Relaxed structures: P6/mmm HfB2(10-11) on F-43m AlP(110)

6 cells of HfB2(10-11) on 4 of AlP(110), with [11-2-3] along [1-1-1]; the film is strained by +1.2% and +0.7% in the plane and +0.1% along its normal. The learned potential PET-MAD placed the film on the substrate, for up to three pairs of terminations. DFT then relaxed up to 6 Å on each side of the interface, with the rest of the substrate held and the rest of the film rigid, and the same atoms of each slab alone.

The interface (40 Al, 72 B, 36 Hf and 40 P atoms), relaxed in r2SCAN+rVV10:
188
Lattice="7.7267 5.4636 0 -7.7267 5.4636 0 0 0 44.8" pbc="T T F"
P -0.005 1.223 7.086
P -3.868 6.686 7.086
P -0.005 6.686 7.086
P 3.858 6.686 7.086
Al -1.936 2.326 7.694
Al 1.927 2.326 7.694
Al -1.936 7.79 7.694
Al 1.927 7.79 7.694
Al -0.001 0.003 9.108
Al -3.864 5.467 9.108
Al -0.001 5.466 9.108
Al 3.862 5.466 9.108
P -5.797 4.099 9.203
P -1.934 4.099 9.203
P 1.93 4.099 9.203
P 5.793 4.099 9.203
P 0 1.342 11.101
Al -1.93 2.717 11.14
Al 1.933 2.717 11.14
P -3.863 6.806 11.101
P 0 6.806 11.101
P 3.863 6.806 11.101
Al -1.93 8.181 11.14
Al 1.933 8.181 11.14
Al 0 0 13.048
P -5.795 4.098 13.048
P -1.932 4.098 13.048
P 1.932 4.098 13.048
P 5.795 4.098 13.048
Al -3.863 5.464 13.048
Al 0 5.464 13.048
Al 3.863 5.464 13.048
P 0 1.366 14.98
Al -1.932 2.732 14.98
Al 1.932 2.732 14.98
P -3.863 6.83 14.98
P 0 6.83 14.98
P 3.863 6.83 14.98
Al -1.932 8.195 14.98
Al 1.932 8.195 14.98
Al 0 0 16.912
P -5.795 4.098 16.912
P -1.932 4.098 16.912
P 1.932 4.098 16.912
P 5.795 4.098 16.912
Al -3.863 5.464 16.912
Al 0 5.464 16.912
Al 3.863 5.464 16.912
P 0 1.366 18.843
Al -1.932 2.732 18.843
Al 1.932 2.732 18.843
P -3.863 6.83 18.843
P 0 6.83 18.843
P 3.863 6.83 18.843
Al -1.932 8.195 18.843
Al 1.932 8.195 18.843
P -1.936 4.13 20.729
P 5.816 4.162 20.696
Al 3.838 5.411 20.731
Al 0.03 0.062 20.846
P 1.894 4.076 20.818
Al -3.905 5.478 20.796
Al 0.006 5.469 20.753
P 1.921 9.555 20.808
Al -2.026 8.165 22.503
Al -1.952 2.71 22.597
P 3.876 6.783 22.633
P -0.033 6.908 22.611
P -4.004 6.918 22.675
Al 1.977 8.17 22.728
P 0.013 1.341 22.912
Al 1.844 2.879 22.883
P -2.161 4.15 24.387
Al -0.406 5.603 24.511
P -1.943 9.289 24.492
Al 4.582 5.836 24.628
Al 0.107 10.474 24.613
P -5.422 3.895 24.749
Al -3.734 5.891 24.783
P 1.701 4.435 24.875
B -4.087 7.297 26.516
B 2.266 8.284 26.494
B 1.065 3.64 26.556
B -1.406 5.585 26.637
B 4.931 6.451 26.592
B -0.222 10.168 26.743
Hf -2.897 3.505 26.84
Hf -1.651 8.067 26.839
Hf -0.384 1.67 26.92
Hf 3.527 4.389 26.852
Hf -5.559 5.339 26.934
Hf 0.94 6.241 26.937
B 2.031 2.304 27.175
B -0.506 4.169 27.235
B -3.067 5.976 27.188
B 3.314 6.958 27.172
B 0.703 8.729 27.221
B 5.914 5.119 27.31
B -3.739 5.06 28.65
B 2.684 6.002 28.632
B 1.386 1.443 28.669
B -1.183 3.258 28.657
B 5.249 4.155 28.659
B 0.1 7.824 28.67
Hf 1.238 3.936 29
Hf -1.34 5.753 29.041
Hf 5.077 6.675 29.012
Hf -3.923 7.543 28.975
Hf 2.507 8.496 28.993
Hf -0.066 10.319 29.07
B 3.638 4.606 29.336
B -0.227 1.886 29.361
B -2.8 3.702 29.359
B -5.378 5.52 29.362
B 1.063 6.435 29.357
B -1.52 8.25 29.358
B -0.882 0.966 30.806
B -3.452 2.784 30.797
B 2.985 3.693 30.789
B -6.019 4.607 30.81
B 0.415 5.514 30.8
B -2.168 7.336 30.8
Hf 2.823 6.197 31.14
Hf 1.541 1.647 31.155
Hf -1.039 3.462 31.156
Hf 5.389 4.371 31.154
Hf -3.616 5.282 31.151
Hf 0.25 8.013 31.158
B 1.373 4.145 31.509
B -1.202 5.966 31.509
B 5.237 6.877 31.509
B -3.778 7.787 31.509
B 2.661 8.698 31.509
B 0.085 10.519 31.509
B 0.723 3.225 32.935
B -1.853 5.046 32.935
B 4.586 5.956 32.935
B -4.428 6.867 32.935
B 2.01 7.777 32.935
B -0.565 9.599 32.935
Hf -0.724 1.178 33.282
Hf -3.3 2.999 33.282
Hf 3.139 3.91 33.282
Hf -5.875 4.82 33.282
Hf 0.564 5.731 33.282
Hf -2.012 7.552 33.282
B 1.686 1.855 33.632
B -0.889 3.676 33.632
B 5.55 4.587 33.632
B -3.465 5.497 33.632
B 2.974 6.408 33.632
B 0.398 8.229 33.632
B 1.036 0.937 35.08
B -1.54 2.758 35.08
B 4.899 3.668 35.08
B -4.116 4.579 35.08
B 2.323 5.49 35.08
B -0.252 7.311 35.08
Hf 0.865 3.428 35.38
Hf -1.71 5.249 35.38
Hf 4.729 6.16 35.38
Hf -4.286 7.07 35.38
Hf 2.153 7.981 35.38
Hf -0.422 9.802 35.38
B -0.588 1.371 35.767
B -3.164 3.192 35.767
B 3.275 4.102 35.767
B -5.739 5.013 35.767
B 0.699 5.924 35.767
B -1.876 7.745 35.767
B 2.607 3.158 37.303
B 0.032 4.979 37.303
B 6.471 5.889 37.303
B -2.544 6.8 37.303
B 3.895 7.71 37.303
B 1.319 9.532 37.303
Hf 1.161 1.109 37.511
Hf -1.415 2.93 37.511
Hf 5.024 3.841 37.511
Hf -3.991 4.752 37.511
Hf 2.448 5.662 37.511
Hf -0.127 7.483 37.511
B 0.952 3.547 37.766
B -1.624 5.369 37.766
B 4.815 6.279 37.766
B -4.199 7.19 37.766
B 2.239 8.1 37.766
B -0.336 9.922 37.766

The strained slab of P6/mmm HfB2(10-11) alone (72 B and 36 Hf atoms), relaxed in r2SCAN+rVV10:
108
Lattice="7.7267 5.4636 0 -7.7267 5.4636 0 0 0 25.6" pbc="T T F"
B 1.132 3.858 7.221
B -1.444 5.679 7.221
B 4.995 6.59 7.221
B -4.019 7.5 7.221
B 2.419 8.411 7.221
B -0.156 10.232 7.221
Hf -0.385 1.712 7.47
Hf -2.961 3.533 7.47
Hf 3.478 4.444 7.47
Hf -5.536 5.355 7.47
Hf 0.903 6.265 7.47
Hf -1.673 8.086 7.47
B 2.049 2.416 7.718
B -0.527 4.237 7.718
B 5.912 5.148 7.718
B -3.102 6.059 7.718
B 3.337 6.969 7.718
B 0.761 8.79 7.718
B 1.372 1.464 9.216
B -1.203 3.285 9.216
B 5.236 4.196 9.216
B -3.779 5.106 9.216
B 2.66 6.017 9.216
B 0.085 7.838 9.216
Hf 1.207 3.962 9.623
Hf -1.368 5.784 9.623
Hf 5.071 6.694 9.623
Hf -3.944 7.605 9.623
Hf 2.495 8.515 9.623
Hf -0.081 10.336 9.623
B -0.248 1.904 9.927
B -2.823 3.725 9.927
B 3.616 4.636 9.927
B -5.399 5.546 9.927
B 1.04 6.457 9.927
B -1.535 8.278 9.927
B -0.894 0.991 11.385
B -3.47 2.812 11.385
B 2.969 3.722 11.385
B -6.045 4.633 11.385
B 0.393 5.543 11.385
B -2.182 7.365 11.385
Hf 1.512 1.66 11.727
Hf -1.063 3.482 11.727
Hf 5.376 4.392 11.727
Hf -3.639 5.303 11.727
Hf 2.8 6.213 11.727
Hf 0.224 8.035 11.727
B 1.354 4.169 12.089
B -1.222 5.99 12.089
B 5.217 6.9 12.089
B -3.797 7.811 12.089
B 2.641 8.722 12.089
B 0.066 10.543 12.089
B 0.703 3.248 13.515
B -1.872 5.069 13.515
B 4.566 5.98 13.515
B -4.448 6.891 13.515
B 1.991 7.801 13.515
B -0.585 9.622 13.515
Hf -0.744 1.202 13.862
Hf -3.319 3.023 13.862
Hf 3.12 3.933 13.862
Hf -5.895 4.844 13.862
Hf 0.544 5.755 13.862
Hf -2.031 7.576 13.862
B 1.667 1.878 14.213
B -0.909 3.7 14.213
B 5.53 4.61 14.213
B -3.484 5.521 14.213
B 2.954 6.431 14.213
B 0.379 8.253 14.213
B 1.016 0.96 15.661
B -1.56 2.781 15.661
B 4.879 3.692 15.661
B -4.135 4.603 15.661
B 2.304 5.513 15.661
B -0.272 7.334 15.661
Hf 0.846 3.451 15.96
Hf -1.73 5.273 15.96
Hf 4.709 6.183 15.96
Hf -4.305 7.094 15.96
Hf 2.134 8.005 15.96
Hf -0.442 9.826 15.96
B -0.608 1.394 16.347
B -3.183 3.215 16.347
B 3.255 4.126 16.347
B -5.759 5.037 16.347
B 0.68 5.947 16.347
B -1.896 7.768 16.347
B 2.588 3.181 17.883
B 0.012 5.002 17.883
B 6.451 5.913 17.883
B -2.563 6.823 17.883
B 3.876 7.734 17.883
B 1.3 9.555 17.883
Hf 1.141 1.133 18.092
Hf -1.435 2.954 18.092
Hf 5.004 3.865 18.092
Hf -4.01 4.775 18.092
Hf 2.429 5.686 18.092
Hf -0.147 7.507 18.092
B 0.932 3.571 18.347
B -1.643 5.392 18.347
B 4.795 6.303 18.347
B -4.219 7.213 18.347
B 2.22 8.124 18.347
B -0.356 9.945 18.347
